Relaxed structures: Fm-3m LaMg3(111) on Pbcn W2C(010)

2 cells of LaMg3(111) on 2 of W2C(010), with [10-1] along [001]; the film is strained by +2.9% and −1.7% in the plane and −0.1% along its normal. The learned potential PET-MAD placed the film on the substrate, for up to three pairs of terminations. DFT then relaxed up to 6 Å on each side of the interface, with the rest of the substrate held and the rest of the film rigid, and the same atoms of each slab alone.

The interface (16 C, 6 La, 18 Mg and 32 W atoms), relaxed in r2SCAN+rVV10:
72
Lattice="0 5.1941 0 -9.4096 0 0 0 0 38.4" pbc="T T F"
C -7.061 1.294 7.047
C -2.356 1.294 7.047
W -5.804 2.858 7.388
W -1.1 2.858 7.388
W -8.311 4.918 7.39
W -3.607 4.918 7.39
W -5.789 0.4 8.611
W -1.085 0.4 8.611
W -8.322 2.187 8.612
W -3.617 2.187 8.612
C -7.056 3.89 8.62
C -2.351 3.89 8.62
C -4.705 1.295 10.201
C 0 1.295 10.201
W -5.922 3.035 10.206
W -1.218 3.035 10.206
W -8.194 4.747 10.203
W -3.489 4.747 10.203
W -5.921 0.425 11.681
W -1.216 0.425 11.681
W -8.195 2.166 11.681
W -3.49 2.166 11.681
C -4.705 3.893 11.677
C 0 3.893 11.677
C -7.061 1.298 13.239
C -2.347 1.299 13.24
W -5.848 3.028 13.228
W -1.137 3.029 13.229
W -8.272 4.755 13.23
W -3.563 4.756 13.226
W -5.835 0.42 14.687
W -1.123 0.433 14.703
W -8.284 2.158 14.696
W -3.582 2.164 14.68
C -7.062 3.889 14.736
C -2.337 3.887 14.727
C -9.399 1.3 16.305
C -4.726 1.286 16.277
W -5.952 3.005 16.299
W -1.214 3.029 16.299
W -8.188 4.76 16.302
W -3.488 4.762 16.252
W -3.452 2.259 17.541
W -5.945 0.296 17.593
W -1.212 0.313 17.604
W -8.173 2.266 17.636
C -4.7 3.88 17.856
C -0.004 3.889 17.928
Mg -3.538 5.189 19.281
Mg -8.245 5.181 19.521
La -5.7 2.64 19.899
La -1.268 2.668 19.912
Mg -3.647 0.032 22.201
Mg -8.233 2.655 22.213
Mg -0.526 0.056 22.433
Mg -5.08 2.63 23.179
La -6.844 0.041 23.948
La -1.968 2.629 24.041
Mg -3.691 0.037 25.217
Mg -8.396 2.634 25.217
Mg -0.512 0.035 26.303
Mg -5.217 2.633 26.303
Mg -6.775 0.039 27.291
Mg -2.071 2.636 27.291
La -3.699 0.041 28.472
La -8.404 2.638 28.472
Mg -0.593 0.036 30.006
Mg -5.298 2.633 30.006
Mg -6.886 0.034 30.314
Mg -2.181 2.631 30.314
Mg -3.773 0.036 31.557
Mg -8.478 2.633 31.557

The strained slab of Fm-3m LaMg3(111) alone (6 La and 18 Mg atoms), relaxed in r2SCAN+rVV10:
24
Lattice="0 5.1941 0 -9.4096 0 0 0 0 25.92" pbc="T T F"
Mg -3.524 0.014 6.493
La -5.046 2.611 7.74
La -1.852 2.611 8.108
Mg -7.128 0.014 8.324
Mg -3.663 0.015 9.746
Mg -8.062 2.611 9.772
Mg -0.402 0.015 10.241
Mg -5.027 2.612 10.902
La -1.945 2.612 11.738
La -6.74 0.015 11.765
Mg -3.626 0.015 12.921
Mg -8.331 2.612 12.921
Mg -0.447 0.014 14.007
Mg -5.152 2.611 14.007
Mg -6.71 0.017 14.994
Mg -2.005 2.614 14.994
La -3.634 0.019 16.176
La -8.339 2.616 16.176
Mg -0.527 0.014 17.709
Mg -5.232 2.611 17.709
Mg -6.82 0.013 18.017
Mg -2.115 2.61 18.017
Mg -3.708 0.014 19.261
Mg -8.413 2.611 19.261

The interface (16 C, 6 La, 18 Mg and 32 W atoms), relaxed in r2SCAN+rVV10:
72
Lattice="0 5.1941 0 -9.4096 0 0 0 0 38.4" pbc="T T F"
C -7.061 1.294 7.2
C -2.356 1.294 7.2
W -5.804 2.858 7.541
W -1.1 2.858 7.541
W -8.311 4.918 7.543
W -3.607 4.918 7.543
W -5.789 0.4 8.764
W -1.085 0.4 8.764
W -8.322 2.187 8.765
W -3.617 2.187 8.765
C -7.056 3.89 8.773
C -2.351 3.89 8.773
C -4.705 1.295 10.354
C 0 1.295 10.354
W -5.922 3.035 10.359
W -1.218 3.035 10.359
W -8.194 4.747 10.356
W -3.489 4.747 10.356
W -5.921 0.425 11.834
W -1.216 0.425 11.834
W -8.195 2.166 11.834
W -3.49 2.166 11.834
C -4.705 3.893 11.83
C 0 3.893 11.83
C -7.053 1.294 13.392
C -2.36 1.294 13.393
W -5.846 3.032 13.383
W -1.146 3.029 13.373
W -8.266 4.758 13.381
W -3.569 4.756 13.382
W -1.123 0.426 14.832
W -8.277 2.173 14.841
W -5.835 0.432 14.855
W -3.588 2.155 14.859
C -7.05 3.896 14.893
C -2.37 3.896 14.877
C -9.383 1.309 16.428
W -1.212 3.027 16.394
W -3.502 4.755 16.436
C -4.733 1.284 16.466
W -5.936 3.025 16.471
W -8.157 4.79 16.457
W -1.251 0.333 17.683
W -3.49 2.269 17.738
W -5.939 0.314 17.823
W -8.164 2.295 17.751
C -9.398 3.919 17.991
C -4.682 3.889 18.083
Mg -1.179 2.631 19.342
Mg -5.885 2.644 19.663
La -3.381 5.122 20.011
La -8.526 5.167 20.13
Mg -5.827 0.082 22.069
Mg -1.03 2.722 22.123
Mg -7.303 2.685 23.098
Mg -4.149 2.678 23.289
Mg -2.462 0.095 23.384
Mg -8.812 0.089 23.827
La -5.68 0.088 25.274
La -0.975 2.686 25.274
Mg -2.585 0.088 26.341
Mg -7.29 2.685 26.341
Mg -8.837 0.084 27.433
Mg -4.132 2.681 27.433
Mg -5.675 0.087 28.423
Mg -0.97 2.684 28.423
La -2.596 0.089 29.616
La -7.301 2.686 29.616
Mg -8.924 0.086 30.76
Mg -4.22 2.683 30.76
Mg -5.819 0.084 31.359
Mg -1.114 2.681 31.359

The strained slab of Fm-3m LaMg3(111) alone (6 La and 18 Mg atoms), relaxed in r2SCAN+rVV10:
24
Lattice="0 5.1941 0 -9.4096 0 0 0 0 25.6" pbc="T T F"
Mg -0.346 2.698 6.559
La -2.88 0.102 7.614
Mg -6.244 2.698 7.887
La -8.848 0.102 8.491
Mg -5.673 0.102 9.505
Mg -1.357 2.699 9.468
Mg -7.473 2.7 10.732
Mg -4.239 2.7 10.733
Mg -2.449 0.103 10.877
Mg -8.823 0.104 11.763
La -5.749 0.104 12.789
La -1.044 2.701 12.789
Mg -2.654 0.103 13.857
Mg -7.359 2.7 13.857
Mg -8.906 0.099 14.949
Mg -4.201 2.696 14.949
Mg -5.744 0.102 15.938
Mg -1.039 2.699 15.938
La -2.665 0.104 17.132
La -7.37 2.701 17.132
Mg -8.993 0.101 18.276
Mg -4.289 2.698 18.276
Mg -5.888 0.099 18.875
Mg -1.183 2.696 18.875

The interface (16 C, 6 La, 18 Mg and 32 W atoms), relaxed in r2SCAN+rVV10:
72
Lattice="0 5.1941 0 -9.4096 0 0 0 0 38.4" pbc="T T F"
C -7.062 3.896 7.032
C -2.357 3.896 7.032
W -6.066 0.396 7.319
W -1.361 0.396 7.319
W -8.04 2.192 7.322
W -3.335 2.192 7.322
C -4.706 1.294 8.659
C -0.001 1.294 8.659
W -5.897 3.009 8.666
W -1.192 3.009 8.666
W -8.216 4.775 8.668
W -3.511 4.775 8.668
W -5.91 0.425 10.188
W -1.205 0.425 10.188
W -8.207 2.167 10.186
W -3.502 2.167 10.186
C -4.705 3.893 10.175
C 0 3.893 10.175
C -7.057 1.299 11.726
C -2.352 1.299 11.726
W -5.844 3.02 11.699
W -1.139 3.02 11.699
W -8.271 4.77 11.701
W -3.566 4.77 11.701
W -5.858 0.42 13.216
W -1.154 0.421 13.218
W -8.259 2.182 13.202
W -3.555 2.176 13.207
C -7.052 3.894 13.185
C -2.355 3.896 13.185
C -9.39 1.307 14.739
C -4.705 1.299 14.746
W -5.917 3.006 14.75
W -1.192 3.017 14.724
W -8.197 4.79 14.732
W -3.502 4.781 14.738
W -1.194 0.426 16.227
C -9.39 3.912 16.226
C -4.724 3.895 16.243
W -5.897 0.432 16.28
W -8.219 2.178 16.271
W -3.537 2.167 16.27
W -1.293 3.004 17.601
W -8.09 4.773 17.648
W -3.413 4.763 17.627
W -6.003 3.016 17.682
C -2.356 1.291 17.889
C -7.062 1.308 17.959
Mg -1.08 0.092 19.278
Mg -5.832 0.08 19.538
La -3.388 2.549 19.933
La -8.356 2.557 19.927
Mg -5.92 2.553 22.221
Mg -1.349 5.17 22.207
Mg -7.628 5.154 22.424
Mg -2.774 2.574 23.206
La -9.063 2.566 24.047
La -4.54 5.168 23.956
Mg -6.083 2.569 25.227
Mg -1.378 5.166 25.227
Mg -2.904 2.568 26.314
Mg -7.609 5.165 26.314
Mg -9.167 2.571 27.301
Mg -4.462 5.168 27.301
La -6.091 2.573 28.483
La -1.386 5.17 28.483
Mg -2.984 2.568 30.016
Mg -7.689 5.165 30.016
Mg -9.277 2.567 30.324
Mg -4.572 5.164 30.324
Mg -6.165 2.568 31.568
Mg -1.46 5.165 31.568
